Relaxed point defects in AgTeO3 (P21/c)

Each is one defect in a periodic cell, named by the atoms that it adds and removes. Nearby atoms may have rearranged, and its site needn't be the most stable one. Unless it was free, the lattice is the bulk crystal's, which may come from another functional.

Ag in place of one O atom (Ag17O47Te16, charge -1), loosely relaxed in r2SCAN:
80
Lattice="6.5156 -6.9584 0.0153 6.5156 6.9584 0.0153 -0.2012 0 13.3142" pbc="T T T"
O 4.528 4.828 0.016
O 4.251 -1.971 0.235
O 10.711 0.485 0.519
O 4.359 0.768 0.456
Ag 6.553 4.699 0.683
Te 9.569 -1.041 1.123
Ag 6.103 -2.522 1.154
Te 3.093 -0.842 1.321
O 7.501 -5.592 1.512
O 8.503 4.523 1.628
O 6.995 2.449 1.862
Te 8.872 2.374 1.861
Te 2.384 2.501 1.865
O 8.554 0.39 2.084
O 7.829 -2.964 2.245
Ag 12.557 0.152 2.207
Ag 6.262 0.308 2.301
O 4.612 -1.13 2.703
O 10.918 -1.066 2.662
Ag 6.375 3.749 3.628
O 8.495 2.425 4.042
O 1.954 2.084 4.087
O 4.059 3.815 4.381
Ag 6.72 -3.287 4.454
O 4.353 -3.142 4.517
Ag 0.871 0.206 4.617
Te 4.191 -1.117 4.711
Te 10.537 -1.108 4.694
O 5.883 5.661 4.827
O 6.025 -1.068 4.948
O 4.482 1.176 4.884
O 11.002 1.183 5.036
Ag 6.655 1.256 5.348
Te 3.225 2.451 5.485
Te 9.725 2.547 5.458
O 8.603 -3.009 6.194
O 8.698 4.091 6.184
O 2.196 1.205 6.546
O 8.61 1.33 6.45
Ag 6.033 -5.484 6.693
O 10.677 -1.256 6.79
O 4.236 -1.266 6.906
O 4.197 -4.036 7.126
O 4.252 2.947 7.062
Ag 6.359 -1.136 7.516
Ag 6.305 5.661 7.623
Te 9.654 -2.519 7.818
Te 3.133 -2.495 7.862
O 1.894 -1.181 8.419
O 8.413 -1.218 8.375
O 6.959 -5.895 8.65
O 6.946 1.001 8.577
Te 8.796 1.135 8.558
Te 2.3 1.084 8.665
O 8.641 -3.848 8.809
O 8.556 3.122 8.751
O 4.44 4.617 9.142
O 4.35 -2.447 9.33
Ag 6.184 3.059 9.28
Ag 6.485 -3.402 9.411
O 8.508 1.236 10.631
O 1.914 1.292 10.743
Ag 6.604 -0.255 10.762
O 4.182 -0.272 11.133
O 10.839 -0.268 11.15
O 5.941 4.523 11.245
Ag 0.16 -0.207 11.265
Te 10.598 -2.308 11.381
Te 3.948 -2.238 11.447
O 5.801 -2.343 11.519
O 4.435 2.362 11.455
O 4.394 -4.59 11.751
Te 9.686 0.981 12.103
Te 3.2 1.111 12.154
Ag 6.467 2.254 12.317
Ag 6.524 -4.537 12.461
O 8.546 -0.503 12.59
O 2.04 -0.348 12.763
O 8.523 2.207 13.107
O 2.215 2.576 13.087

Ag in place of one O atom (Ag17O47Te16, charge -3), loosely relaxed in r2SCAN:
80
Lattice="6.5156 -6.9584 0.0153 6.5156 6.9584 0.0153 -0.2012 0 13.3142" pbc="T T T"
O 4.625 4.85 0.046
O 4.2 -1.998 0.301
O 4.452 0.721 0.43
O 10.743 0.494 0.486
Ag 6.581 4.782 0.926
O 6.84 -4.895 1.047
Ag 6.192 -2.412 1.122
Te 9.677 -1.048 1.174
Te 3.158 -0.734 1.348
Te 8.926 2.409 1.904
O 7.062 2.491 1.85
O 8.549 4.661 1.875
Te 8.421 -4.559 1.99
O 8.671 0.433 2.15
Ag 12.51 0.44 2.225
Ag 6.386 0.316 2.278
O 7.937 -2.786 2.407
O 11.066 -1.062 2.664
O 4.674 -0.972 2.749
O 7.567 -5.261 3.602
Ag 1.444 -0.597 4.045
O 8.514 2.468 4.045
Ag 6.568 3.57 4.121
Ag 6.675 -3.319 4.511
O 4.273 -3.055 4.5
O 4.412 3.896 4.49
Te 10.674 -1.128 4.717
Te 4.23 -0.997 4.749
O 6.057 -1.135 5.028
O 4.588 1.073 5.04
O 10.998 1.284 4.952
O 5.993 5.953 4.992
Te 3.152 2.451 5.366
Te 9.763 2.596 5.473
Ag 6.608 1.204 5.823
Ag 6.328 -5.644 6.2
O 8.556 -2.791 6.218
O 8.659 4.079 6.23
O 8.693 1.331 6.464
O 2.041 1.197 6.564
O 10.707 -1.261 6.865
O 4.191 -1.221 6.948
O 4.102 2.891 7.01
O 4.243 -3.981 7.136
Ag 6.371 -1.268 7.584
Ag 6.276 5.68 7.721
Te 9.589 -2.512 7.81
Te 3.122 -2.501 7.892
O 1.877 -1.212 8.476
O 8.433 -1.176 8.507
O 6.962 1.022 8.478
O 6.915 -5.949 8.648
Te 2.27 1.117 8.577
Te 8.815 1.095 8.596
O 8.516 -3.847 8.758
O 8.592 3.105 8.809
Ag 6.163 -3.797 9.195
Ag 6.133 3.019 9.175
O 4.373 4.473 9.161
O 4.354 -2.425 9.359
O 8.419 1.151 10.635
O 1.944 1.242 10.719
Ag 0.23 -0.317 10.894
Ag 6.575 -0.229 11.001
O 10.789 -0.308 11.118
O 4.169 -0.292 11.159
O 5.97 4.534 11.219
Te 10.631 -2.345 11.42
O 4.519 2.32 11.418
Te 3.926 -2.237 11.495
O 4.326 -4.62 11.591
O 5.77 -2.353 11.612
Ag 6.637 -4.556 11.985
Te 9.667 0.957 12.09
Te 3.21 1.15 12.169
Ag 6.458 2.32 12.478
O 8.542 -0.516 12.64
O 2.035 -0.284 12.847
O 2.325 2.604 12.979
O 8.568 2.223 13.113

Ag in place of one O atom (Ag17O47Te16, charge +2, atomic moments summing to 0.8 μB), loosely relaxed in r2SCAN:
80
Lattice="6.5156 -6.9584 0.0153 6.5156 6.9584 0.0153 -0.2012 0 13.3142" pbc="T T T"
O 4.273 -2.207 0.249
O 10.79 -2.218 0.247
O 4.243 0.546 0.481
O 10.78 0.544 0.519
Ag 6.389 -2.235 0.985
Ag 6.388 4.683 0.963
Te 3.166 -0.958 1.245
Te 9.684 -0.968 1.241
O 8.479 -2.298 1.803
O 8.474 4.664 1.794
O 7.002 -4.492 1.888
Te 2.343 2.371 1.911
Te 8.873 2.35 1.934
O 7.014 2.461 1.92
O 2.101 0.374 2.167
O 8.629 0.359 2.185
Ag 6.188 -6.579 2.346
Ag 6.179 0.408 2.455
O 10.964 -1.064 2.661
O 4.437 -1.045 2.666
Ag 6.657 3.866 3.97
O 8.457 -4.541 4.072
Ag 6.734 -2.988 4.069
O 8.494 2.387 4.082
O 4.278 3.832 4.522
O 4.3 -3.131 4.563
Te 4.034 -1.126 4.788
Te 10.595 -1.114 4.761
O 5.938 5.889 4.813
O 5.893 -1.032 4.858
O 4.41 1.16 4.94
O 10.992 1.158 4.932
Ag 6.662 -5.784 5.308
Ag 6.617 1.245 5.443
Te 3.224 2.516 5.472
Te 9.763 2.485 5.488
O 8.66 -2.928 6.233
O 8.698 3.983 6.265
O 2.057 1.265 6.443
O 8.664 1.242 6.487
O 4.201 -1.327 6.903
O 10.786 -1.317 6.899
O 4.247 -4.125 7.179
O 4.171 2.866 7.164
Ag 6.405 -1.055 7.32
Ag 6.388 5.591 7.455
Te 3.133 -2.563 7.914
Te 9.66 -2.546 7.884
Ag 5.886 -5.404 8.069
O 1.844 -1.216 8.384
O 8.424 -1.22 8.419
O 6.919 0.979 8.562
Te 2.026 1.056 8.566
Te 8.768 1.067 8.608
O 8.527 -3.856 8.85
O 8.561 3.082 8.852
Ag 6.113 3.012 9.241
O 4.362 4.488 9.316
O 4.366 -2.469 9.35
Ag 6.605 -2.987 9.461
O 1.747 0.99 10.686
O 8.365 1.004 10.719
Ag 6.402 -0.178 10.852
O 4.095 -0.408 11.177
O 10.7 -0.4 11.23
Ag 6.648 6.466 11.161
Te 3.914 -2.434 11.49
Te 10.43 -2.395 11.462
O 5.771 4.435 11.501
O 4.305 -4.695 11.63
O 5.774 -2.444 11.553
O 4.264 2.253 11.571
Te 3.061 0.922 12.128
Te 9.599 0.912 12.16
Ag 6.36 2.263 12.455
Ag 6.318 -4.753 12.573
O 1.984 -0.589 12.871
O 8.516 -0.598 12.882
O 1.952 2.161 13.12
O 8.482 2.152 13.155

Ag in place of one O atom (Ag17O47Te16, charge -2, atomic moments summing to 1 μB), loosely relaxed in r2SCAN:
80
Lattice="6.5156 -6.9584 0.0153 6.5156 6.9584 0.0153 -0.2012 0 13.3142" pbc="T T T"
O 4.719 4.85 0.053
O 4.186 -1.989 0.307
O 10.853 0.509 0.536
O 4.469 0.717 0.45
Ag 6.745 4.838 0.736
Ag 6.248 -2.35 0.934
O 6.906 -4.987 0.964
Te 9.833 -1.058 1.21
Te 3.231 -0.685 1.366
O 7.102 2.368 1.748
Te 8.479 -4.549 1.929
O 8.588 4.65 1.942
Te 8.961 2.375 1.991
O 7.95 -2.767 2.207
O 8.766 0.399 2.242
Ag 5.927 -6.24 2.328
Ag 6.668 -0.042 2.636
O 11.219 -0.993 2.735
O 4.672 -0.902 2.769
Ag 5.82 2.982 3.303
O 7.403 -5.115 3.509
Ag 7.407 5.342 3.64
O 8.453 2.478 4.049
Ag 6.7 -3.166 4.402
O 4.24 -3.037 4.502
O 4.359 3.909 4.523
Te 10.698 -1.075 4.778
Te 4.167 -0.984 4.799
O 6.015 -1.086 5.018
O 10.952 1.303 4.964
O 4.534 1.139 5.06
O 6.019 6.053 5.069
Te 3.082 2.486 5.396
Te 9.709 2.624 5.475
Ag 6.545 1.296 5.865
Ag 6.364 -5.592 6.065
O 8.554 -2.77 6.205
O 8.638 4.111 6.254
O 8.643 1.368 6.489
O 1.989 1.249 6.593
O 10.706 -1.244 6.89
O 4.196 -1.206 6.972
O 4.064 2.907 7.032
O 4.215 -3.963 7.133
Ag 6.335 -1.2 7.658
Ag 6.289 5.719 7.739
Te 9.572 -2.498 7.821
Te 3.114 -2.486 7.912
O 1.892 -1.196 8.517
O 8.421 -1.15 8.494
O 6.967 1.045 8.555
Te 8.824 1.112 8.615
Te 2.261 1.166 8.599
O 6.914 -5.954 8.718
O 8.472 -3.814 8.755
O 8.608 3.117 8.852
Ag 6.05 -3.913 9.184
Ag 6.171 3.069 9.219
O 4.353 4.49 9.183
O 4.375 -2.414 9.37
O 8.472 1.121 10.689
O 1.972 1.364 10.763
Ag 0.282 -0.302 10.896
Ag 6.624 -0.241 10.979
O 4.168 -0.267 11.154
O 10.851 -0.298 11.158
O 6.011 4.54 11.211
Te 10.673 -2.328 11.417
Te 3.934 -2.219 11.481
O 4.553 2.339 11.486
O 4.382 -4.605 11.615
O 5.781 -2.308 11.631
Ag 6.67 -4.512 12.006
Te 9.73 0.968 12.132
Te 3.235 1.161 12.181
Ag 6.517 2.279 12.51
O 8.65 -0.532 12.731
O 2.051 -0.246 12.844
O 2.367 2.629 13.081
O 8.649 2.207 13.162

Te in place of one Ag atom (Ag15O48Te17, charge +1), loosely relaxed in r2SCAN:
80
Lattice="6.5156 -6.9584 0.0153 6.5156 6.9584 0.0153 -0.2012 0 13.3142" pbc="T T T"
O 4.212 -2.194 0.198
O 10.725 -2.203 0.17
O 4.269 0.545 0.457
O 10.756 0.55 0.482
Ag 6.299 -2.269 0.985
Ag 6.302 4.652 0.982
Te 9.615 -0.954 1.171
Te 3.131 -0.939 1.196
O 8.403 -2.286 1.707
O 8.427 4.687 1.74
O 6.96 -4.527 1.797
O 6.966 2.464 1.847
Te 2.282 2.431 1.923
Te 8.817 2.382 1.893
O 2.11 0.395 2.14
O 8.582 0.378 2.124
Ag 6.227 -6.631 2.41
Ag 6.182 0.379 2.465
O 4.393 -1.064 2.623
O 10.88 -1.084 2.571
O 8.469 -4.494 4.03
O 8.391 2.422 4.081
Ag 6.808 4.037 4.08
O 4.339 3.884 4.43
O 4.186 -3.104 4.507
O 5.928 6.016 4.571
Te 4.019 -1.114 4.716
Te 10.597 -1.054 4.676
O 5.873 -1.043 4.777
O 4.43 1.19 4.836
O 10.894 1.212 4.965
Ag 6.541 -3.2 5.226
Te 3.296 2.581 5.353
Te 9.663 2.533 5.489
Ag 6.557 1.178 5.557
O 8.744 -2.907 6.177
O 8.623 4.074 6.279
Te 6.639 -5.663 6.41
O 2.151 1.25 6.377
O 8.567 1.301 6.505
O 10.872 -1.344 6.794
O 4.231 -1.305 6.877
O 4.156 -4.08 7.138
O 4.236 2.845 7.069
Ag 6.495 5.428 7.45
Ag 6.394 -1.183 7.478
Te 9.765 -2.528 7.826
Te 3.159 -2.528 7.904
O 7.027 -5.751 8.438
O 8.504 -1.234 8.355
O 1.954 -1.145 8.479
O 6.936 0.96 8.591
Te 8.791 1.129 8.592
Te 2.402 1.072 8.721
O 8.73 -3.858 8.845
O 8.556 3.125 8.853
Ag 6.11 2.971 9.228
O 4.492 4.552 9.237
O 4.412 -2.466 9.326
Ag 6.785 -3.153 9.677
O 1.822 1.037 10.611
Ag 6.445 -0.251 10.727
O 8.383 1.086 10.699
O 4.084 -0.381 11.121
Ag 6.598 6.562 11.07
O 10.694 -0.364 11.188
Te 3.911 -2.422 11.408
Te 10.459 -2.364 11.415
O 4.299 2.259 11.505
O 5.79 4.476 11.514
O 4.325 -4.657 11.622
O 5.771 -2.404 11.551
Te 3.104 0.948 12.126
Te 9.61 0.953 12.13
Ag 6.394 2.263 12.366
Ag 6.329 -4.753 12.564
O 8.485 -0.551 12.807
O 1.964 -0.53 12.815
O 1.987 2.203 13.033
O 8.497 2.196 13.127

Te in place of one Ag atom (Ag15O48Te17, charge +3), loosely relaxed in r2SCAN:
80
Lattice="6.5156 -6.9584 0.0153 6.5156 6.9584 0.0153 -0.2012 0 13.3142" pbc="T T T"
O 10.731 -2.194 0.213
O 4.188 -2.004 0.195
Ag 6.523 -1.932 0.486
O 10.776 0.615 0.479
O 4.105 0.764 0.528
Ag 6.431 4.563 0.733
Te 9.708 -0.899 1.197
Te 3.067 -0.79 1.22
O 8.404 -2.184 1.738
Te 8.892 2.379 1.881
O 8.444 4.857 1.883
Te 8.79 -4.363 1.967
O 7.049 2.57 1.963
O 8.613 0.423 2.113
O 1.939 0.598 2.129
Ag 6.18 0.483 2.151
O 6.815 -4.016 2.493
Ag 6.442 6.8 2.518
O 10.923 -1.065 2.645
O 4.37 -0.754 2.623
O 8.632 2.278 4.041
O 8.61 -4.627 4.139
Ag 6.819 3.755 4.14
O 4.511 -3.42 4.234
Te 6.448 -3.337 4.325
O 5.992 -1.348 4.508
O 4.44 3.65 4.556
Te 4.07 -0.957 4.707
Te 10.677 -1.236 4.812
O 6.011 5.798 4.783
O 4.551 0.946 4.969
O 11.081 0.999 5.03
Te 9.832 2.344 5.477
Te 3.316 2.448 5.536
Ag 6.589 -5.945 5.87
Ag 6.595 1.156 5.916
O 8.879 3.988 6.02
O 8.757 -2.978 6.203
O 2.201 1.186 6.483
O 8.734 1.184 6.503
O 4.395 -1.31 6.721
O 10.84 -1.409 6.896
O 4.372 -4.069 7.026
O 4.265 2.784 7.186
Te 3.226 -2.55 7.742
Ag 6.366 5.584 7.726
Te 9.665 -2.575 7.904
Ag 6.316 -1.23 7.912
O 1.986 -1.206 8.18
O 8.489 -1.203 8.412
O 6.922 -5.995 8.494
O 6.986 1.026 8.491
Te 2.251 1.078 8.611
Te 8.844 1.091 8.631
O 8.643 3.105 8.676
O 8.542 -3.881 8.776
Ag 6.079 -3.965 9.223
O 4.409 -2.367 9.212
Ag 6.165 3.02 9.216
O 4.399 4.454 9.31
O 8.317 1.122 10.698
Ag 6.464 -0.245 10.788
O 1.683 1.223 10.755
Ag 6.531 6.582 10.828
O 10.652 -0.293 11.17
O 4.013 -0.219 11.218
Te 10.399 -2.321 11.435
Te 3.843 -2.232 11.44
O 5.697 -2.294 11.496
O 5.745 4.544 11.511
O 4.209 -4.55 11.587
O 4.165 2.426 11.68
Te 9.582 1 12.126
Ag 6.299 -4.628 12.229
Te 2.934 1.092 12.17
Ag 6.371 2.283 12.219
O 8.503 -0.531 12.848
O 1.86 -0.419 12.886
O 8.434 2.201 13.134
O 8.259 -4.601 13.268

Te in place of one Ag atom (Ag15O48Te17, charge -1), loosely relaxed in r2SCAN:
80
Lattice="6.5156 -6.9584 0.0153 6.5156 6.9584 0.0153 -0.2012 0 13.3142" pbc="T T T"
O 10.894 -2.185 0.129
O 4.405 -2.265 0.226
O 4.369 0.501 0.463
O 10.859 0.554 0.468
Ag 6.443 4.64 0.965
Ag 6.449 -2.35 1.071
Te 3.287 -1.021 1.194
Te 9.793 -0.987 1.188
O 8.598 -2.366 1.635
O 7.098 -4.62 1.76
Te 2.433 2.304 1.801
O 7.041 2.419 1.84
O 8.575 4.61 1.754
Te 8.892 2.325 1.965
O 2.21 0.299 2.089
O 8.689 0.31 2.149
Ag 6.241 0.355 2.375
Ag 6.372 -6.717 2.514
O 11.054 -1.103 2.566
O 4.527 -1.094 2.657
O 2.064 2.22 3.916
O 8.34 2.382 4.078
Ag 6.697 3.963 4.107
Te 6.868 -3.151 4.365
O 4.081 -3.128 4.504
O 4.339 3.841 4.487
Te 4.039 -1.16 4.824
Te 10.591 -1.036 4.838
O 5.938 6.035 4.768
O 5.939 -1.241 4.947
O 10.803 1.201 4.918
O 4.462 1.127 4.986
Te 3.251 2.547 5.408
Te 9.58 2.497 5.52
O 8.44 -2.821 5.553
Ag 6.372 -5.568 5.898
Ag 6.418 1.272 5.937
O 8.538 4.043 6.238
O 8.523 1.257 6.533
O 2.065 1.437 6.457
O 10.748 -1.091 6.813
O 4.155 -1.311 6.885
O 4.087 -4.049 7.138
O 4.064 3.033 7.059
Ag 6.315 5.831 7.51
Te 3.014 -2.541 7.893
Te 9.379 -2.322 7.957
Ag 6.111 -1.003 8.06
O 1.863 -1.148 8.381
O 6.934 -5.92 8.545
Te 2.281 1.2 8.572
O 6.819 1.194 8.597
Te 8.679 1.115 8.747
O 8.475 3.2 8.92
Ag 6.018 3.262 8.881
O 8.269 -0.914 9.004
O 8.517 -3.87 9.053
Ag 6.16 -3.824 9.162
O 4.283 4.672 9.22
O 4.336 -2.433 9.277
Ag 6.573 6.512 10.576
O 1.942 0.886 10.668
O 8.322 1.176 10.81
Ag 6.721 -0.524 11.01
O 10.65 -0.37 11.144
O 4.309 -0.46 11.189
O 5.82 4.49 11.338
O 5.854 -2.592 11.429
Te 4.006 -2.45 11.421
Te 10.484 -2.377 11.361
O 4.363 -4.714 11.545
O 4.38 2.218 11.535
Te 3.207 0.857 12.082
Te 9.656 0.949 12.161
Ag 6.485 -4.818 12.285
Ag 6.492 2.351 12.335
O 2.139 -0.672 12.822
O 8.567 -0.556 12.857
O 2.064 2.088 13.038
O 8.605 2.212 13.183

Te in place of one Ag atom (Ag15O48Te17, charge -3), loosely relaxed in r2SCAN:
80
Lattice="6.5156 -6.9584 0.0153 6.5156 6.9584 0.0153 -0.2012 0 13.3142" pbc="T T T"
O 4.116 -2.222 0.135
O 10.745 -2.175 0.225
O 4.301 0.53 0.369
O 10.781 0.586 0.515
Ag 6.334 4.78 0.93
Ag 6.237 -2.328 1.014
Te 3.136 -0.915 1.156
Te 9.659 -0.936 1.194
O 8.403 -2.254 1.711
O 6.935 2.481 1.697
O 8.394 4.761 1.745
O 7.015 -4.532 1.757
Te 8.762 2.424 1.918
Te 2.351 2.508 1.907
O 8.59 0.401 2.113
O 2.224 0.444 2.172
Ag 6.172 0.438 2.426
O 4.472 -1.135 2.481
Ag 6.314 -6.579 2.639
O 10.877 -1.059 2.639
O 8.573 -4.327 3.906
O 8.322 2.359 3.961
O 4.211 -3.218 4.355
O 4.679 1.038 4.494
O 6.055 -1.267 4.565
O 4.436 3.812 4.605
Te 4.196 -1.139 4.657
O 5.862 6.128 4.703
Te 10.535 -1.064 4.766
O 10.75 1.142 4.792
Ag 6.615 -3.491 5.013
Ag 6.577 3.937 5.29
Te 3.353 2.377 5.358
Te 9.616 2.527 5.359
Ag 6.638 1.013 5.475
O 8.616 4.029 6.008
O 8.729 -2.981 6.339
O 8.587 1.262 6.437
Te 6.326 -5.678 6.622
O 4.473 -1.336 6.69
O 1.646 0.578 6.655
O 10.764 -1.279 6.828
O 4.115 -4.041 7.028
Ag 6.604 -1.375 7.232
O 4.397 2.975 7.307
Te 9.752 -2.558 7.915
Te 3.183 -2.48 7.856
Ag 6.253 5.674 7.86
Ag 6.367 2.964 8.078
O 8.527 -1.19 8.395
O 6.848 -5.236 8.54
O 6.984 0.79 8.587
Te 8.834 1.031 8.589
Te 2.123 0.94 8.721
O 8.494 2.987 8.729
O 8.855 -3.725 9.097
O 1.376 -0.763 9.154
O 4.514 -2.634 9.324
O 4.495 4.791 9.32
Ag 6.79 -3.052 9.608
Ag 6.396 -0.273 10.57
O 8.459 1.045 10.678
O 1.758 1.272 10.719
O 3.975 -0.373 11.028
Ag 6.595 6.595 11.122
Te 3.918 -2.432 11.332
Te 10.536 -2.382 11.335
O 10.752 -0.346 11.251
O 4.37 2.241 11.487
O 4.369 -4.64 11.632
O 5.761 -2.311 11.601
O 5.835 4.467 11.606
Te 3.088 1.003 12.078
Te 9.646 0.963 12.147
Ag 6.409 2.202 12.377
Ag 6.413 -4.678 12.495
O 8.519 -0.528 12.832
O 1.925 -0.447 12.834
O 2.067 2.293 13.04
O 8.529 2.215 13.072

Te in place of one Ag atom (Ag15O48Te17, charge +2, atomic moments summing to 0.8 μB), loosely relaxed in r2SCAN:
80
Lattice="6.5156 -6.9584 0.0153 6.5156 6.9584 0.0153 -0.2012 0 13.3142" pbc="T T T"
O 4.215 -2.184 0.197
O 10.74 -2.198 0.178
O 4.263 0.558 0.438
O 10.766 0.561 0.471
Ag 6.349 4.64 0.9
Ag 6.328 -2.207 0.963
Te 3.144 -0.928 1.193
Te 9.642 -0.942 1.184
O 8.429 -2.266 1.735
O 8.444 4.7 1.747
O 6.959 -4.501 1.767
Te 2.28 2.444 1.891
Te 8.861 2.393 1.889
O 7.005 2.494 1.907
O 2.105 0.408 2.119
O 8.621 0.395 2.144
Ag 6.24 -6.66 2.239
Ag 6.195 0.417 2.441
O 10.933 -1.051 2.587
O 4.417 -1.033 2.619
O 8.431 -4.502 4.012
Ag 6.769 3.997 3.98
O 8.504 2.461 4.063
O 4.31 3.884 4.41
O 4.347 -3.116 4.58
Te 4.071 -1.098 4.711
Te 10.612 -1.056 4.68
O 5.956 5.993 4.674
O 5.92 -0.997 4.784
O 4.433 1.185 4.799
O 10.967 1.196 5.048
Ag 6.56 -3.151 5.274
Te 3.275 2.56 5.314
Te 9.722 2.542 5.504
Ag 6.575 1.209 5.558
O 8.67 -2.962 6.154
Te 6.652 -5.741 6.34
O 2.129 1.191 6.307
O 8.679 4.086 6.258
O 8.598 1.325 6.493
O 10.828 -1.389 6.8
O 4.248 -1.273 6.895
O 4.175 2.817 7.039
O 4.207 -4.065 7.157
Ag 6.433 5.391 7.473
Ag 6.349 -1.196 7.604
Te 9.701 -2.573 7.824
Te 3.179 -2.519 7.901
O 6.984 -5.845 8.326
O 8.463 -1.266 8.353
O 1.911 -1.155 8.431
O 6.932 0.992 8.553
Te 8.785 1.141 8.585
Te 2.366 0.998 8.718
O 8.647 -3.916 8.802
O 8.568 3.134 8.836
O 4.427 4.489 9.233
O 4.397 -2.415 9.335
Ag 6.101 2.961 9.282
Ag 6.978 -3.13 9.966
O 1.777 1.014 10.585
Ag 6.392 -0.181 10.732
O 8.359 1.075 10.688
O 4.061 -0.374 11.097
O 10.675 -0.372 11.184
Ag 6.534 6.61 11.287
Te 3.893 -2.424 11.397
Te 10.427 -2.373 11.417
O 4.271 2.265 11.481
O 5.76 4.453 11.486
O 4.299 -4.655 11.607
O 5.754 -2.383 11.576
Te 3.086 0.95 12.11
Te 9.588 0.951 12.122
Ag 6.379 2.274 12.359
Ag 6.272 -4.739 12.636
O 8.488 -0.555 12.826
O 1.957 -0.528 12.806
O 1.971 2.21 13.015
O 8.474 2.187 13.126

Te in place of one Ag atom (Ag15O48Te17, charge -2, atomic moments summing to 0.8 μB), loosely relaxed in r2SCAN:
80
Lattice="6.5156 -6.9584 0.0153 6.5156 6.9584 0.0153 -0.2012 0 13.3142" pbc="T T T"
O 4.134 -2.234 0.14
O 10.758 -2.173 0.264
O 4.307 0.518 0.366
O 10.793 0.592 0.539
Ag 6.357 4.736 0.905
Ag 6.289 -2.286 0.983
Te 3.148 -0.932 1.152
Te 9.679 -0.925 1.232
O 6.95 2.469 1.723
O 8.403 4.752 1.746
O 7.028 -4.51 1.796
O 8.44 -2.25 1.768
Te 8.78 2.432 1.934
Te 2.365 2.487 1.908
O 2.216 0.433 2.155
O 8.622 0.404 2.165
Ag 6.189 0.418 2.396
Ag 6.314 -6.628 2.493
O 4.481 -1.144 2.482
O 10.923 -1.027 2.681
O 8.604 -4.365 3.938
O 8.348 2.407 3.98
O 4.301 -3.248 4.412
O 4.667 1.042 4.458
O 6.07 -1.241 4.563
O 4.459 3.837 4.628
Te 4.209 -1.151 4.652
Ag 6.644 -3.504 4.791
Te 10.516 -1.047 4.77
O 10.722 1.117 4.838
O 5.86 6.186 4.8
Ag 6.597 3.949 5.32
Ag 6.646 1.02 5.432
Te 3.408 2.366 5.368
Te 9.623 2.54 5.395
O 8.649 4.073 6.013
Te 6.437 -5.868 6.409
O 8.68 -3.025 6.364
O 1.695 0.464 6.386
O 8.557 1.307 6.456
O 4.487 -1.337 6.689
O 10.688 -1.238 6.863
O 4.131 -4.037 7.046
Ag 6.598 -1.351 7.223
O 4.406 3.031 7.352
Te 9.692 -2.567 7.94
Te 3.208 -2.465 7.859
Ag 6.066 5.806 7.936
Ag 6.365 3.056 8.152
O 6.897 -5.212 8.291
O 8.463 -1.218 8.431
O 6.951 0.832 8.607
Te 8.798 1.06 8.612
Te 2.108 0.978 8.743
O 8.489 3.011 8.745
O 8.829 -3.768 9.134
O 1.26 -0.706 9.077
O 4.52 -2.651 9.334
O 4.421 4.805 9.352
Ag 6.746 -3.084 9.558
Ag 6.383 -0.291 10.559
O 8.451 1.048 10.703
O 1.748 1.247 10.693
O 3.954 -0.38 11.002
Ag 6.6 6.571 11.18
Te 3.924 -2.46 11.342
O 10.749 -0.348 11.281
Te 10.509 -2.377 11.372
O 4.357 2.239 11.486
O 4.371 -4.644 11.647
O 5.766 -2.318 11.605
O 5.814 4.457 11.606
Te 3.098 0.984 12.076
Te 9.641 0.962 12.17
Ag 6.411 2.196 12.371
Ag 6.404 -4.681 12.523
O 1.935 -0.465 12.823
O 8.525 -0.528 12.874
O 2.052 2.261 13.043
O 8.53 2.216 13.092

Te in place of one O atom (Ag16O47Te17, charge +2, atomic moments summing to 1.6 μB), loosely relaxed in r2SCAN:
80
Lattice="6.5156 -6.9584 0.0153 6.5156 6.9584 0.0153 -0.2012 0 13.3142" pbc="T T T"
O 4.247 -2.038 0.225
O 10.865 -2.223 0.282
O 4.391 0.722 0.363
O 10.908 0.577 0.52
Ag 6.561 4.394 0.556
Ag 6.675 -6.679 0.691
Te 9.811 -0.931 1.226
Te 3.284 -0.776 1.278
Ag 5.87 -2.896 1.695
O 7.147 -4.671 1.754
Te 8.95 -4.266 1.791
O 8.543 -2.353 1.76
O 7.047 2.362 1.824
O 8.527 4.537 1.754
Te 8.911 2.368 1.899
O 8.69 0.301 2.164
Ag 6.297 0.334 2.374
O 4.695 -1.16 2.653
O 10.968 -1.025 2.718
Te 7.083 5.565 3.231
O 8.545 -4.388 3.965
Ag 6.273 3.062 4.048
O 8.457 2.429 4.054
Ag 6.776 -3.086 4.471
O 4.318 3.967 4.55
O 4.288 -3.105 4.559
Te 4.174 -1.111 4.797
Te 10.512 -0.942 4.803
O 5.9 6.144 4.838
O 4.493 1.325 4.87
O 6.004 -1.011 4.981
O 10.893 1.213 5.019
Te 3.221 2.605 5.43
Te 9.658 2.574 5.518
Ag 6.387 -5.56 6.039
Ag 6.381 1.125 6.146
O 8.676 -2.817 6.169
O 8.599 4.091 6.22
O 2.112 1.374 6.407
O 8.592 1.313 6.525
O 4.175 -1.262 6.891
O 10.75 -1.195 6.871
O 4.202 2.981 7.116
O 4.146 -4.013 7.153
Ag 6.287 5.783 7.738
Ag 6.253 -1.268 7.846
Te 3.054 -2.494 7.887
Te 9.638 -2.471 7.861
O 1.867 -1.147 8.448
O 8.443 -1.139 8.432
O 6.932 -5.863 8.491
O 6.944 1.003 8.589
Te 8.806 1.129 8.599
Te 2.274 1.175 8.555
O 8.56 -3.783 8.784
O 8.516 3.128 8.835
Ag 6.114 3.079 9.052
Ag 6.085 -3.874 9.202
O 4.324 -2.399 9.304
O 4.405 4.574 9.276
O 1.878 1.21 10.648
O 8.41 1.056 10.746
Ag 6.723 -0.511 10.792
Ag 0.086 -0.239 10.869
O 4.15 -0.306 11.098
O 10.775 -0.34 11.192
Te 10.522 -2.379 11.382
Te 3.931 -2.26 11.428
O 4.378 2.363 11.396
O 5.781 -2.385 11.466
O 5.865 4.543 11.502
O 4.377 -4.633 11.588
Ag 6.557 2.166 11.974
Te 9.717 0.972 12.132
Te 3.164 1.063 12.065
Ag 6.57 -4.45 12.155
O 1.989 -0.339 12.799
O 8.651 -0.557 12.883
O 2.145 2.462 13.014
O 8.594 2.194 13.141
